Relaxed crystal structures

CuFeCl4 (I-4), relaxed in r2SCAN+U:
{"group": "I-4", "cell": {"a": 5.452, "c": 10.215}, "sites": [["Cu", "2a", 0, 0, 0], ["Fe", "2c", 0, 0.5, 0.25], ["Cl", "8g", 0.2334, 0.2574, 0.1256]]}

FeZrCl6 (C2/c), relaxed in r2SCAN+U:
{"group": "C2/c", "cell": {"a": 6.363, "b": 11.007, "c": 12.372, "beta": 90.02}, "sites": [["Fe", "4e", 0, 0.163, 0.25], ["Zr", "4e", 0, 0.8275, 0.25], ["Cl", "8f", 0.1401, 0.0041, 0.6364], ["Cl", "8f", 0.1751, 0.323, 0.6334], ["Cl", "8f", 0.1774, 0.3186, 0.1366]]}

KFeCl4 (I-4), relaxed in r2SCAN+U:
{"group": "I-4", "cell": {"a": 7.879, "c": 5.704}, "sites": [["K", "2a", 0, 0, 0], ["Fe", "2c", 0, 0.5, 0.25], ["Cl", "8g", 0.1909, 0.3706, 0.0299]]}

FeThI4Cl2 (C2/c), relaxed in r2SCAN+U:
{"group": "C2/c", "cell": {"a": 7.456, "b": 12.185, "c": 14.509, "beta": 91.92}, "sites": [["Fe", "4e", 0, 0.1525, 0.25], ["Th", "4e", 0, 0.8266, 0.25], ["Cl", "8f", 0.1224, -0.0018, 0.1529], ["I", "8f", 0.3193, 0.1558, 0.3723], ["I", "8f", 0.1507, 0.3107, 0.1301]]}

FeThI4Cl2 (C2/m), relaxed in r2SCAN+U:
{"group": "C2/m", "cell": {"a": 13.485, "b": 10.13, "c": 15.262, "beta": 138.45}, "sites": [["Th", "2a", 0, 0, 0], ["Th", "2c", 0, 0, 0.5], ["Fe", "4i", -0.0078, 0, 0.2453], ["I", "4i", 0.2406, 0, 0.3124], ["I", "4i", 0.2487, 0, 1.0157], ["I", "8j", -0.0016, 0.216, 0.3489], ["Cl", "4g", 0, 0.2542, 0], ["Cl", "4i", 0.2885, 0, 0.6865]]}

FeThI5Cl (P1), relaxed in r2SCAN+U:
{"group": "P1", "cell": {"a": 7.23, "b": 7.39, "c": 8.342, "alpha": 63.32, "beta": 64.82, "gamma": 61.56}, "sites": [["Fe", "1a", 0, 0, 0], ["Th", "1a", 0.6886, 0.6565, -0.0124], ["Cl", "1a", 0.031, 0.7858, 0.8002], ["I", "1a", 0.6159, 0.9084, 0.2366], ["I", "1a", 0.249, 0.5997, 0.2354], ["I", "1a", 0.7697, 0.3916, 0.7509], ["I", "1a", 0.3945, 0.0664, 0.7498], ["I", "1a", 0.9388, 0.2265, 0.2352]]}

FeThI5Cl (P1), relaxed in r2SCAN+U:
{"group": "P1", "cell": {"a": 7.487, "b": 7.621, "c": 7.556, "alpha": 111.46, "beta": 100.13, "gamma": 60.12}, "sites": [["Th", "1a", 0, 0, 0], ["Fe", "1a", 0.6605, 0.5451, 0.6156], ["Cl", "1a", 0.2855, 0.0749, 0.1902], ["I", "1a", 0.648, 0.925, 0.7179], ["I", "1a", -0.0101, 0.242, 0.7245], ["I", "1a", -0.0278, 0.759, 0.2128], ["I", "1a", 0.639, 0.4348, 0.231], ["I", "1a", 0.316, 0.5702, 0.7074]]}
